Relaxed structures from a DFT study of an O vacancy near the interface of Si4O5N2 on Si(001)

They can include metastable forms and reference structures, such as a clean host or a free molecule. Learned potentials proposed many of the starting structures, and made any amorphous part.

A periodic cell (H6N22O53Si154, charge +1, net moment 1 μB), relaxed in r2SCAN:
235
Lattice="11.5491 0 0 0 11.5491 0 -0.5436 -0.5228 28.8671" pbc="T T T"
O 10.908 7.323 0.172
O 3.301 11.325 0.325
O 0.392 11.354 0.305
Si 10.299 11.413 0.514
Si 9.294 3.854 0.58
O 5.148 6.029 0.589
Si 4.569 7.541 0.648
Si 4.944 11.259 0.625
Si 2.215 3.567 0.676
Si 5.209 3.291 0.828
Si 9.462 7.457 1.013
Si 2.272 7.59 1.017
Si 1.844 11.354 1.122
Si 9.56 1.792 1.81
O 5.564 8.079 1.822
Si 5.473 5.245 2.035
Si 1.796 5.532 2.031
Si 9.548 9.583 1.973
Si 5.489 1.461 2.133
Si 1.842 1.827 2.237
Si 9.371 5.524 2.236
Si 5.535 9.667 2.281
Si 1.815 9.424 2.378
Si 7.585 1.72 3.262
Si 11.353 1.857 3.408
Si 7.385 5.611 3.421
Si 11.401 5.557 3.426
Si 7.612 9.654 3.393
Si 3.652 5.564 3.506
Si 11.338 9.452 3.515
Si 3.702 1.721 3.63
Si 3.689 9.563 3.733
Si 7.493 3.649 4.729
Si 7.494 7.613 4.706
Si 7.581 -0.065 4.819
Si 11.353 7.495 4.809
Si 11.362 11.446 4.779
Si 3.699 3.685 4.909
Si 11.374 3.7 4.854
Si 3.699 7.513 4.87
Si 3.643 11.443 5.047
Si 9.405 7.528 6.132
Si 9.477 -0.111 6.189
Si 1.743 3.676 6.224
Si 5.641 3.668 6.21
Si 9.411 3.696 6.157
Si 1.734 7.529 6.177
Si 5.638 7.554 6.182
Si 1.667 11.429 6.245
Si 5.657 11.422 6.218
Si 5.644 5.622 7.544
Si 9.415 5.624 7.532
Si 1.707 9.468 7.524
Si 5.615 9.477 7.547
Si 9.444 9.473 7.504
Si 1.721 1.776 7.6
Si 5.623 1.763 7.587
Si 9.452 1.789 7.564
Si 1.74 5.62 7.562
Si 3.674 1.747 8.908
Si 7.534 1.755 8.934
Si 11.365 1.773 8.947
Si 3.689 5.622 8.898
Si 7.529 5.622 8.939
Si 11.353 5.622 8.911
Si 3.645 9.487 8.861
Si 7.537 9.482 8.901
Si 11.359 9.476 8.894
Si 3.677 3.67 10.244
Si 3.65 7.581 10.236
Si -0.172 -0.17 10.296
Si 3.652 -0.175 10.267
Si 7.519 -0.166 10.306
Si -0.174 3.69 10.281
Si 7.517 3.676 10.267
Si -0.171 7.575 10.258
Si 7.527 7.574 10.268
Si 5.556 -0.169 11.642
Si 9.437 3.642 11.6
Si 1.77 3.655 11.624
Si 5.587 3.678 11.611
Si 1.745 7.545 11.649
Si 5.571 7.628 11.586
Si 9.465 7.585 11.608
Si 1.762 -0.178 11.677
Si 9.456 -0.165 11.658
Si 9.491 5.603 12.838
Si 5.541 5.675 12.845
Si 1.75 1.752 13.044
Si 5.541 1.752 12.993
Si 9.444 1.75 13.025
Si 1.769 5.576 12.961
Si 9.445 9.48 13.04
Si 1.805 9.456 13.071
Si 5.565 9.496 13.063
Si 7.525 5.732 14.035
Si -0.2 5.435 14.243
Si 7.473 1.722 14.328
Si 3.707 5.663 14.314
Si -0.189 1.733 14.414
Si 3.667 1.813 14.436
Si -0.165 9.388 14.374
Si 7.514 9.529 14.419
Si 3.701 9.448 14.535
Si 7.37 3.826 15.304
Si -0.118 7.353 15.534
Si 7.52 7.504 15.577
Si -0.168 -0.224 15.766
Si 3.693 -0.098 15.82
Si -0.227 3.618 15.836
Si 3.643 3.801 15.758
Si 7.46 -0.103 15.897
Si 3.741 7.463 15.881
Si 9.122 3.837 16.765
Si 5.67 4.415 16.811
Si 9.483 7.069 16.761
Si 1.693 6.895 16.944
H 1.68 1.693 17.034
Si 5.784 6.774 16.958
Si 9.476 -0.29 17.137
Si 1.715 0.196 17.055
Si 1.737 4.388 17.066
Si 5.535 -0.056 17.314
N 9.302 5.42 17.428
O 8.429 2.667 17.795
O 1.377 7.865 18.244
O 5.356 10.094 18.208
O 6.154 3.916 18.339
N 5.707 1.32 18.431
N 9.755 7.665 18.392
O 9.46 10.304 18.438
O 6.296 6.971 18.509
Si 6.992 2.55 18.603
O 2.022 3.725 18.552
Si 9.71 6.034 18.955
Si 1.865 -0.034 19.386
Si 9.366 8.964 19.404
O 11.15 5.487 19.466
N 3.583 -0.078 19.607
O 3.418 8.685 19.587
Si 4.436 9.949 19.566
Si 1.811 8.395 19.705
Si 4.585 1.336 19.798
Si 7.14 7.074 19.893
N 1.107 1.534 20.008
Si 1.992 3.101 20.046
N 7.789 8.689 20.005
O 7.489 2.287 20.111
N 8.498 5.95 20.133
N 1.197 10.02 20.07
Si 10.948 1.452 20.186
N 3.542 2.557 20.575
O 1.351 7.14 20.704
O 10.359 9.082 20.727
O 7.599 -0.301 20.838
Si 0.45 5.734 20.837
O 5.421 9.737 20.825
O 10.594 0.038 20.855
H 6.145 6.854 20.941
O 1.363 4.341 20.974
O 10.226 2.597 21.062
Si 7.024 9.757 21.091
Si -0.109 10.233 21.172
N 5.411 1.176 21.345
Si 7.092 1.186 21.256
Si 9.011 5.678 21.749
N 10.749 5.877 22.042
H 2.948 0.544 22.076
Si 3.926 1.635 22.085
O 8.571 4.203 22.257
Si 9.228 2.74 22.37
O 8.008 1.673 22.494
O 8.105 6.746 22.552
O 7.32 9.291 22.62
O 0.499 10.44 22.664
Si 7.226 7.839 23.34
O 5.64 7.447 23.371
O 3.977 2.069 23.652
O 10.123 2.535 23.676
Si 10.96 6.18 23.737
H 1.2 4.689 23.784
O 10.804 7.767 24.07
Si 0.988 10.935 24.169
H 7.063 4.413 24.334
N 0.858 5.474 24.322
O 3.224 8.114 24.327
O 2.495 -0.016 24.352
O 9.636 5.559 24.461
O 0.029 0.597 24.626
Si 4.7 7.528 24.69
Si 3.578 1.066 24.921
N 7.832 7.768 24.937
Si 10.473 1.702 25.013
N 0.871 9.517 25.11
N 7.105 4.973 25.174
Si 8.379 6.104 25.334
Si 10.899 8.782 25.344
O 4.899 0.279 25.425
O 4.594 6.042 25.371
O 9.783 9.944 25.427
Si 2.192 8.533 25.53
O 9.2 0.946 25.661
N 5.368 8.633 25.826
O 11.016 2.803 26.039
Si 1.349 5.576 25.98
N 7.262 10.566 26.027
O 3.022 1.984 26.129
Si 7.047 8.846 26.051
Si 5.726 5.163 26.171
O 1.8 7.111 26.204
Si 8.889 11.023 26.263
O 2.478 4.5 26.415
O 2.951 9.414 26.64
Si 5.922 -0.068 26.658
O 10.874 7.942 26.72
N 5.096 3.689 26.797
Si 3.402 3.309 27.025
N 0.009 5.289 27.029
N 8.868 6.175 26.955
Si 4.438 9.118 27.173
O 6.482 1.312 27.297
Si -0.383 3.654 27.395
O 6.287 6.052 27.42
Si 10.456 6.541 27.436
O 7.442 8.397 27.567
Si 6.084 2.768 27.925
N 5.092 10.55 27.883
O 9.212 10.987 27.852
Si 7.619 6.81 27.959
O 0.733 2.857 28.23
O 4.345 7.899 28.212
O 9.906 3.646 28.37
O 7.447 3.454 28.461
H 1.212 7.308 28.528
N 3.201 2.994 28.738

A periodic cell (H6N22O53Si154, charge +2), relaxed in r2SCAN:
235
Lattice="11.5491 0 0 0 11.5491 0 -0.5436 -0.5228 28.8671" pbc="T T T"
O 10.897 7.329 0.188
O 3.293 11.331 0.347
O 0.385 11.361 0.328
Si 9.283 3.857 0.584
O 5.133 6.035 0.602
Si 10.293 11.411 0.552
Si 2.209 3.58 0.725
Si 4.557 7.547 0.665
Si 4.934 11.269 0.651
Si 5.191 3.294 0.849
Si 9.455 7.463 1.036
Si 2.261 7.595 1.039
Si 1.837 11.361 1.145
Si 9.553 1.798 1.826
O 5.56 8.085 1.832
Si 5.465 5.251 2.047
Si 9.542 9.585 2.003
Si 1.795 5.543 2.066
Si 5.481 1.467 2.156
Si 9.373 5.523 2.246
Si 1.837 1.83 2.268
Si 5.531 9.67 2.298
Si 1.807 9.429 2.399
Si 7.579 1.723 3.277
Si 11.344 1.861 3.427
Si 7.383 5.609 3.429
Si 11.395 5.56 3.447
Si 7.604 9.656 3.413
Si 3.654 5.569 3.529
Si 11.332 9.451 3.539
Si 3.697 1.722 3.655
Si 3.684 9.565 3.749
Si 7.486 3.651 4.741
Si 7.489 7.61 4.717
Si 7.574 -0.062 4.834
Si 11.346 7.495 4.829
Si 11.353 11.447 4.795
Si 3.693 3.687 4.926
Si 11.365 3.702 4.871
Si 3.695 7.517 4.888
Si 3.639 11.441 5.066
Si 9.396 7.528 6.146
Si 9.469 -0.111 6.203
Si 1.736 3.676 6.236
Si 5.636 3.667 6.223
Si 9.401 3.697 6.17
Si 1.729 7.527 6.191
Si 5.635 7.553 6.195
Si 5.652 11.421 6.233
Si 1.659 11.428 6.257
Si 9.405 5.623 7.544
Si 1.699 9.466 7.535
Si 9.435 9.472 7.515
Si 1.713 1.774 7.609
Si 5.615 1.763 7.597
Si 9.444 1.789 7.574
Si 1.731 5.619 7.572
Si 5.636 5.621 7.553
Si 5.61 9.476 7.557
Si 3.666 1.744 8.913
Si 7.526 1.753 8.943
Si 3.68 5.616 8.905
Si 7.519 5.62 8.948
Si 11.345 5.619 8.918
Si 3.638 9.483 8.868
Si 7.529 9.479 8.91
Si 11.351 9.472 8.902
Si 11.357 1.771 8.954
Si 3.667 3.666 10.249
Si 3.639 7.575 10.239
Si -0.179 -0.173 10.3
Si 3.641 -0.177 10.269
Si 7.508 -0.168 10.31
Si -0.181 3.687 10.287
Si 7.507 3.673 10.274
Si -0.179 7.57 10.265
Si 7.515 7.571 10.275
Si 5.544 -0.172 11.643
Si 9.429 3.64 11.601
Si 1.761 3.652 11.629
Si 5.575 3.673 11.614
Si 5.558 7.617 11.589
Si 9.455 7.574 11.608
Si 1.754 -0.18 11.68
Si 9.447 -0.169 11.656
Si 1.737 7.537 11.652
Si 9.484 5.596 12.844
Si 5.536 5.666 12.851
Si 1.74 1.748 13.047
Si 5.525 1.747 12.994
Si 9.433 1.745 13.02
Si 1.766 5.571 12.967
Si 9.432 9.474 13.031
Si 1.8 9.451 13.069
Si 5.535 9.489 13.055
Si 7.519 5.711 14.043
Si -0.204 5.432 14.244
Si 7.463 1.721 14.316
Si 3.705 5.66 14.319
Si -0.205 1.737 14.407
Si 3.654 1.816 14.442
Si -0.174 9.37 14.357
Si 7.489 9.495 14.39
Si 3.686 9.449 14.547
Si 7.373 3.81 15.325
Si -0.126 7.349 15.538
Si 7.506 7.489 15.577
Si -0.198 -0.235 15.747
Si 3.666 -0.09 15.834
Si -0.23 3.618 15.838
Si 3.648 3.8 15.767
Si 7.391 -0.133 15.851
Si 3.739 7.46 15.884
Si 9.129 3.833 16.785
Si 5.676 4.407 16.828
Si 9.472 7.065 16.755
Si 1.691 6.897 16.94
Si 5.776 6.769 16.969
Si 9.395 11.087 16.984
Si 1.672 0.218 17.056
H 1.618 1.714 17.055
Si 1.736 4.398 17.051
Si 5.512 -0.055 17.326
N 9.297 5.423 17.445
O 8.471 2.649 17.835
O 5.341 10.098 18.223
O 1.385 7.858 18.255
O 6.179 3.908 18.354
N 9.735 7.687 18.386
O 9.447 10.352 18.428
N 5.721 1.315 18.451
O 6.285 6.985 18.52
Si 7.017 2.543 18.622
O 2.022 3.739 18.551
Si 9.696 6.058 18.964
Si 1.866 -0.047 19.373
Si 9.338 8.99 19.386
O 11.136 5.514 19.487
N 3.573 -0.062 19.618
O 3.416 8.698 19.616
Si 4.435 9.961 19.586
Si 1.814 8.395 19.708
Si 4.589 1.35 19.806
Si 7.125 7.101 19.903
N 7.772 8.722 20.008
N 1.112 1.588 20.052
O 7.506 2.29 20.139
Si 2.035 3.18 20.053
N 8.489 5.983 20.148
N 1.185 10.025 20.065
N 3.555 2.588 20.581
Si -0.381 1.49 20.727
O 1.332 7.17 20.728
O 10.334 9.108 20.716
O 5.418 9.774 20.846
O 7.613 -0.278 20.881
O 10.608 0.046 20.937
Si 0.428 5.769 20.858
O 1.361 4.377 20.989
H 6.131 6.89 20.955
Si 7.021 9.78 21.116
O 10.226 2.636 21.223
Si -0.095 10.186 21.194
Si 7.08 1.201 21.282
N 5.4 1.185 21.355
Si 8.991 5.727 21.768
H 2.921 0.589 22.078
Si 3.925 1.659 22.104
N 10.731 5.892 22.064
O 8.51 4.257 22.279
O 7.952 1.708 22.549
Si 9.132 2.807 22.501
O 8.093 6.798 22.561
O 7.309 9.319 22.643
O 0.532 10.413 22.666
O 5.623 7.474 23.391
Si 7.206 7.87 23.371
O 3.972 2.082 23.667
O 10.034 2.602 23.788
H 1.193 4.715 23.804
Si 10.943 6.202 23.764
O 10.793 7.793 24.079
Si 0.98 10.939 24.188
H 7.004 4.479 24.324
N 0.839 5.494 24.345
O 3.203 8.132 24.349
O 2.472 0.014 24.367
O -0.02 0.615 24.526
O 9.61 5.587 24.471
Si 4.681 7.547 24.713
Si 3.568 1.084 24.947
N 7.817 7.79 24.961
Si 10.469 1.708 25.068
N 0.852 9.538 25.139
N 7.081 4.993 25.19
O 4.885 0.29 25.444
O 4.574 6.058 25.386
Si 8.355 6.123 25.359
Si 10.88 8.795 25.366
O 9.77 9.961 25.447
Si 2.176 8.548 25.558
O 9.216 0.953 25.739
N 5.35 8.65 25.847
Si 1.332 5.589 26.007
N 7.249 10.582 26.049
O 3.005 2.002 26.146
O -0.448 2.775 26.07
Si 7.027 8.861 26.08
Si 5.703 5.18 26.196
O 1.781 7.126 26.226
Si 8.875 11.022 26.31
O 2.458 4.512 26.439
Si 5.908 -0.053 26.682
O 10.856 7.942 26.73
O 2.934 9.436 26.66
N 5.077 3.704 26.818
N -0.013 5.292 27.043
N 8.846 6.186 26.976
Si 3.385 3.325 27.053
Si 4.42 9.135 27.198
O 6.472 1.331 27.308
Si -0.385 3.655 27.421
O 6.269 6.069 27.441
Si 10.436 6.545 27.456
O 7.424 8.409 27.593
Si 6.063 2.78 27.948
N 5.079 10.565 27.905
O 9.193 10.959 27.893
Si 7.601 6.822 27.988
O 4.323 7.91 28.227
O 0.702 2.876 28.301
O 9.854 3.624 28.321
O 7.412 3.476 28.5
H 1.195 7.307 28.551
N 3.182 3.001 28.761

A periodic cell (H6N22O53Si154, charge +2), relaxed in r2SCAN:
235
Lattice="11.5491 0 0 0 11.5491 0 -0.5436 -0.5228 28.8671" pbc="T T T"
O 10.911 7.292 0.161
O 0.392 11.354 0.323
O 3.305 11.334 0.353
Si 10.294 11.43 0.482
Si 2.183 3.554 0.627
Si 9.294 3.85 0.552
O 5.151 6.024 0.6
Si 4.581 7.54 0.646
Si 4.952 11.266 0.611
Si 5.186 3.28 0.805
Si 9.464 7.449 0.987
Si 2.276 7.588 1.002
Si 1.842 11.355 1.126
Si 9.555 1.798 1.817
O 5.559 8.08 1.838
Si 5.471 5.232 2.036
Si 1.791 5.526 2.025
Si 9.541 9.581 1.958
Si 5.49 1.468 2.144
Si 1.828 1.84 2.246
Si 9.38 5.521 2.226
Si 5.535 9.665 2.297
Si 1.813 9.409 2.386
Si 7.585 1.726 3.27
Si 11.345 1.866 3.415
Si 7.393 5.6 3.415
Si 11.401 5.558 3.423
Si 7.616 9.659 3.398
Si 3.645 5.55 3.501
Si 11.327 9.468 3.508
Si 3.696 1.726 3.627
Si 3.679 9.564 3.742
Si 7.496 3.656 4.746
Si 7.498 7.611 4.707
Si 7.584 -0.062 4.83
Si 11.359 7.503 4.813
Si 11.362 11.45 4.797
Si 3.696 3.687 4.928
Si 11.376 3.712 4.871
Si 3.7 7.504 4.88
Si 3.643 11.443 5.06
Si 9.407 7.54 6.135
Si 9.474 -0.097 6.204
Si 1.745 3.687 6.244
Si 5.643 3.677 6.224
Si 9.415 3.706 6.171
Si 1.736 7.54 6.188
Si 5.642 7.56 6.186
Si 5.659 11.433 6.23
Si 1.666 -0.107 6.262
Si 9.424 5.638 7.543
Si 1.719 9.477 7.546
Si 9.449 9.483 7.513
Si 1.728 1.788 7.624
Si 5.624 1.775 7.605
Si 9.458 1.802 7.58
Si 1.747 5.634 7.585
Si 5.642 5.634 7.561
Si 5.619 9.486 7.557
Si 3.681 1.761 8.934
Si 7.539 1.767 8.948
Si 3.698 5.647 8.928
Si 7.537 5.643 8.948
Si 11.355 5.644 8.93
Si 3.657 9.503 8.883
Si 7.541 9.498 8.912
Si 11.358 9.495 8.907
Si 11.365 1.786 8.965
Si -0.167 -0.153 10.314
Si 3.666 -0.159 10.296
Si 7.531 -0.15 10.32
Si -0.168 3.707 10.295
Si 3.685 3.689 10.269
Si 7.525 3.695 10.273
Si -0.167 7.596 10.276
Si 3.663 7.607 10.272
Si 7.537 7.592 10.28
Si 1.771 3.672 11.645
Si 5.606 3.694 11.634
Si 9.441 3.655 11.618
Si 9.468 7.628 11.635
Si 5.596 7.67 11.621
Si 1.764 -0.16 11.697
Si 5.576 -0.152 11.671
Si 9.462 -0.145 11.683
Si 1.744 7.585 11.673
Si 9.485 5.628 12.834
Si 5.541 5.701 12.852
Si 5.578 1.769 13.023
Si 1.76 5.605 12.962
Si 1.752 1.766 13.063
Si 9.45 1.769 13.054
Si 1.795 9.486 13.107
Si 5.631 9.534 13.118
Si 9.457 9.514 13.085
Si 7.527 5.782 14.055
Si -0.214 5.467 14.251
Si 3.697 5.682 14.318
Si 7.498 1.718 14.404
Si 3.682 1.817 14.441
Si -0.181 1.725 14.451
Si -0.167 9.474 14.45
Si 3.724 9.466 14.528
Si 7.572 9.65 14.538
Si 7.337 3.856 15.288
Si -0.121 7.391 15.529
Si 7.534 7.564 15.589
Si 3.621 3.81 15.747
Si 3.762 -0.101 15.81
Si -0.255 3.637 15.822
Si -0.216 -0.169 15.877
Si 3.741 7.485 15.876
Si 7.673 0.001 16.107
Si 9.073 3.867 16.767
Si 5.637 4.452 16.802
Si 9.491 7.098 16.786
Si 1.685 6.888 16.93
Si 1.772 0.165 17.015
Si 5.787 6.81 16.955
H 1.783 1.664 17.056
Si 1.708 4.381 17.063
Si 5.599 -0.041 17.325
N 9.287 5.44 17.407
Si 9.733 0.103 17.705
O 8.356 2.758 17.824
O 1.363 7.838 18.23
O 5.367 10.107 18.207
O 6.073 3.955 18.335
N 5.65 1.348 18.432
N 9.772 7.643 18.418
O 1.962 3.709 18.538
O 6.288 6.982 18.506
O 9.543 10.25 18.522
Si 6.914 2.594 18.62
Si 9.696 6.014 18.953
Si 1.835 -0.084 19.345
O 11.127 5.441 19.448
O 3.416 8.651 19.549
Si 9.401 8.934 19.452
N 3.552 -0.118 19.602
Si 4.425 9.927 19.55
Si 1.809 8.355 19.693
Si 4.52 1.313 19.791
Si 10.792 1.257 19.939
N 0.988 1.461 19.875
Si 7.136 7.068 19.893
Si 1.878 3.015 20.011
N 7.802 8.671 20.015
O 7.385 2.319 20.128
N 8.478 5.925 20.122
N 1.183 9.969 20.055
N 3.434 2.495 20.558
O 1.362 7.077 20.675
O 7.538 -0.3 20.808
O 10.091 2.448 20.816
Si 0.436 5.687 20.815
O 10.384 8.983 20.794
O 5.406 9.694 20.812
O 10.581 -0.045 20.878
H 6.135 6.844 20.935
O 1.29 4.264 20.962
Si 7.01 9.742 21.074
Si -0.103 10.172 21.187
N 5.34 1.161 21.345
Si 7.022 1.18 21.252
Si 9.009 5.635 21.729
N 10.743 5.867 22.025
H 2.868 0.508 22.089
Si 3.844 1.601 22.071
Si 9.247 2.644 22.223
O 8.636 4.136 22.2
O 7.981 1.644 22.465
O 8.087 6.677 22.562
O 7.317 9.265 22.605
O 0.532 10.386 22.671
Si 7.225 7.81 23.317
O 5.636 7.429 23.367
O 10.202 2.418 23.503
O 3.924 2.045 23.64
H 1.251 4.725 23.736
Si 10.954 6.16 23.714
O 10.791 7.743 24.072
Si 1.008 10.892 24.165
H 7.066 4.376 24.339
N 0.857 5.464 24.305
O 3.222 8.1 24.34
O 2.522 -0.082 24.374
O 9.643 5.528 24.457
O 0.069 0.561 24.643
Si 4.701 7.519 24.684
Si 3.576 1.037 24.91
Si 10.489 1.675 24.907
N 7.831 7.747 24.921
N 0.873 9.485 25.126
N 7.103 4.951 25.169
Si 8.381 6.083 25.311
Si 10.9 8.757 25.338
O 4.918 0.283 25.421
O 4.591 6.037 25.377
O 9.785 9.921 25.426
Si 2.19 8.506 25.545
O 9.205 0.935 25.57
N 5.376 8.628 25.82
O 10.982 2.806 25.946
Si 1.344 5.555 25.957
Si 7.06 8.837 26.03
N 7.274 10.56 26.025
O 3.025 1.946 26.134
Si 5.726 5.153 26.16
O 1.805 7.081 26.222
Si 8.902 11.032 26.22
O 2.468 4.473 26.396
Si 5.936 -0.071 26.645
O 10.872 7.923 26.723
O 2.95 9.381 26.666
N 5.09 3.678 26.79
N 8.863 6.154 26.942
Si 3.397 3.288 26.994
N 0 5.261 27.007
Si 4.45 9.109 27.164
O 6.498 1.304 27.305
Si -0.409 3.62 27.321
O 6.282 6.036 27.421
Si 10.452 6.516 27.417
O 7.45 8.388 27.553
O 9.237 11.043 27.821
Si 6.075 2.758 27.911
Si 7.618 6.8 27.935
N 5.095 10.551 27.88
O 0.704 2.828 28.186
O 4.382 7.907 28.231
O 9.879 3.588 28.307
O 7.413 3.46 28.493
H 1.202 7.317 28.521
N 3.18 2.983 28.724

A periodic cell (H6N22O53Si154, charge +1, net moment 1 μB), relaxed in r2SCAN:
235
Lattice="11.5491 0 0 0 11.5491 0 -0.5436 -0.5228 28.8671" pbc="T T T"
O 10.908 7.295 0.159
O 3.301 11.334 0.337
O 0.391 11.357 0.309
Si 10.294 11.43 0.485
Si 2.182 3.558 0.631
Si 9.293 3.849 0.556
O 5.146 6.029 0.594
Si 4.573 7.542 0.647
Si 4.946 11.263 0.614
Si 5.185 3.285 0.812
Si 9.463 7.452 0.992
Si 2.271 7.592 1.005
Si 1.84 11.357 1.121
Si 9.554 1.798 1.812
O 5.554 8.081 1.836
Si 5.467 5.238 2.034
Si 1.787 5.529 2.019
Si 9.543 9.585 1.955
Si 5.485 1.467 2.138
Si 1.828 1.839 2.236
Si 9.376 5.522 2.224
Si 5.532 9.669 2.29
Si 1.812 9.419 2.38
Si 7.581 1.728 3.266
Si 11.345 1.867 3.412
Si 7.388 5.606 3.414
Si 11.399 5.562 3.423
Si 7.614 9.66 3.393
Si 3.642 5.558 3.5
Si 11.329 9.467 3.508
Si 3.692 1.73 3.626
Si 3.68 9.569 3.739
Si 7.493 3.658 4.74
Si 7.496 7.614 4.705
Si 7.581 -0.06 4.824
Si 11.354 7.505 4.811
Si 11.359 11.453 4.789
Si 3.694 3.691 4.921
Si 11.374 3.712 4.865
Si 3.696 7.512 4.875
Si 3.639 11.45 5.054
Si 9.404 7.541 6.135
Si 9.473 -0.097 6.198
Si 1.742 3.69 6.241
Si 5.64 3.68 6.221
Si 9.412 3.708 6.167
Si 1.733 7.542 6.187
Si 5.638 7.562 6.185
Si 5.655 11.435 6.225
Si 1.664 -0.106 6.258
Si 9.42 5.639 7.542
Si 1.712 9.481 7.542
Si 9.445 9.486 7.512
Si 1.724 1.789 7.62
Si 5.623 1.776 7.6
Si 9.454 1.803 7.576
Si 1.744 5.637 7.584
Si 5.642 5.636 7.559
Si 5.616 9.489 7.555
Si 3.678 1.763 8.93
Si 7.536 1.769 8.947
Si 3.695 5.648 8.928
Si 11.352 5.644 8.93
Si 3.651 9.505 8.88
Si 7.538 9.5 8.911
Si 11.356 9.496 8.907
Si 11.363 1.789 8.963
Si 7.535 5.643 8.95
Si -0.172 -0.151 10.316
Si 3.662 -0.158 10.293
Si 7.527 -0.149 10.322
Si -0.173 3.707 10.297
Si 3.684 3.689 10.269
Si 7.523 3.694 10.275
Si -0.172 7.598 10.278
Si 3.659 7.611 10.271
Si 7.535 7.594 10.282
Si 1.77 3.672 11.643
Si 5.603 3.695 11.635
Si 9.438 3.656 11.62
Si 9.465 7.628 11.637
Si 5.592 7.672 11.62
Si 1.762 -0.159 11.696
Si 5.571 -0.151 11.669
Si 9.458 -0.143 11.687
Si 1.741 7.584 11.673
Si 9.481 5.63 12.839
Si 5.542 5.703 12.854
Si 5.575 1.768 13.025
Si 1.756 5.604 12.966
Si 1.749 1.767 13.065
Si 9.446 1.772 13.06
Si 1.79 9.488 13.108
Si 5.628 9.536 13.12
Si 9.453 9.515 13.089
Si 7.523 5.783 14.055
Si -0.216 5.468 14.251
Si 3.696 5.682 14.315
Si -0.183 1.728 14.45
Si 7.492 1.72 14.404
Si 3.681 1.818 14.44
Si -0.169 9.474 14.45
Si 3.721 9.466 14.527
Si 7.567 9.65 14.539
Si 7.336 3.859 15.292
Si -0.127 7.392 15.531
Si 7.531 7.564 15.593
Si 3.618 3.812 15.749
Si 3.761 -0.1 15.81
Si -0.26 3.637 15.827
Si -0.218 -0.166 15.879
Si 3.737 7.484 15.876
Si 7.668 0.002 16.11
Si 9.071 3.869 16.765
Si 5.633 4.453 16.8
Si 9.488 7.1 16.783
Si 1.683 6.887 16.927
Si 1.771 0.166 17.011
Si 5.783 6.809 16.952
H 1.787 1.665 17.063
Si 1.704 4.382 17.059
Si 5.597 -0.041 17.321
N 9.284 5.443 17.41
Si 9.724 0.102 17.695
O 8.353 2.76 17.828
O 1.362 7.835 18.232
O 5.364 10.11 18.212
O 6.066 3.956 18.339
N 5.647 1.348 18.434
N 9.769 7.645 18.42
O 1.958 3.715 18.541
O 6.28 6.983 18.509
O 9.54 10.254 18.525
Si 6.91 2.596 18.618
Si 9.693 6.016 18.951
Si 1.83 -0.082 19.339
O 11.122 5.442 19.452
Si 9.399 8.937 19.45
N 3.547 -0.116 19.607
O 3.413 8.653 19.555
Si 4.421 9.929 19.551
Si 1.805 8.356 19.692
Si 4.517 1.314 19.789
Si 10.784 1.258 19.927
N 0.983 1.462 19.874
Si 7.133 7.07 19.89
Si 1.873 3.016 20.008
N 7.799 8.673 20.015
O 7.379 2.322 20.129
N 8.475 5.928 20.123
N 1.179 9.97 20.054
N 3.429 2.497 20.559
O 1.359 7.079 20.678
O 7.534 -0.298 20.81
O 10.087 2.448 20.815
Si 0.433 5.688 20.816
O 10.379 8.987 20.796
O 5.402 9.696 20.815
O 10.578 -0.041 20.876
H 6.136 6.846 20.937
O 1.286 4.265 20.965
Si 7.006 9.743 21.073
Si 7.017 1.183 21.25
Si -0.107 10.177 21.183
N 5.335 1.163 21.345
Si 9.006 5.637 21.728
N 10.739 5.868 22.026
H 2.865 0.508 22.089
Si 3.84 1.602 22.069
Si 9.245 2.645 22.221
O 8.636 4.138 22.2
O 7.977 1.647 22.465
O 8.085 6.677 22.564
O 7.314 9.265 22.604
O 0.529 10.391 22.669
Si 7.223 7.811 23.317
O 5.633 7.429 23.366
O 10.198 2.418 23.502
O 3.919 2.048 23.638
H 1.244 4.724 23.736
Si 10.951 6.162 23.714
O 10.788 7.747 24.069
Si 1.005 10.895 24.164
H 7.066 4.376 24.339
N 0.854 5.466 24.304
O 3.22 8.1 24.336
O 2.518 -0.078 24.374
O 9.64 5.531 24.458
O 0.065 0.563 24.643
Si 4.699 7.52 24.684
Si 3.574 1.042 24.911
Si 10.484 1.677 24.909
N 7.828 7.75 24.921
N 0.87 9.486 25.122
N 7.101 4.953 25.168
Si 8.378 6.086 25.314
Si 10.897 8.759 25.337
O 4.915 0.286 25.417
O 4.591 6.037 25.375
O 9.783 9.923 25.424
Si 2.188 8.508 25.541
O 9.201 0.934 25.569
N 5.372 8.629 25.819
O 10.977 2.809 25.945
Si 1.342 5.556 25.958
Si 7.055 8.839 26.031
N 7.269 10.562 26.022
O 3.023 1.952 26.133
Si 5.724 5.153 26.162
O 1.804 7.082 26.217
Si 8.897 11.033 26.223
O 2.469 4.475 26.391
Si 5.931 -0.07 26.647
O 10.871 7.923 26.718
O 2.949 9.385 26.659
N 5.088 3.679 26.79
N 8.861 6.158 26.942
Si 3.395 3.291 27.001
N -0.003 5.262 27.004
Si 4.447 9.111 27.166
O 6.492 1.306 27.302
Si -0.409 3.621 27.325
O 6.282 6.04 27.417
Si 10.451 6.517 27.418
O 7.448 8.39 27.551
O 9.231 11.041 27.82
Si 6.073 2.761 27.917
Si 7.617 6.802 27.939
N 5.092 10.551 27.877
O 0.71 2.832 28.179
O 4.375 7.904 28.224
O 9.881 3.59 28.309
O 7.417 3.46 28.484
H 1.201 7.318 28.521
N 3.18 2.989 28.724
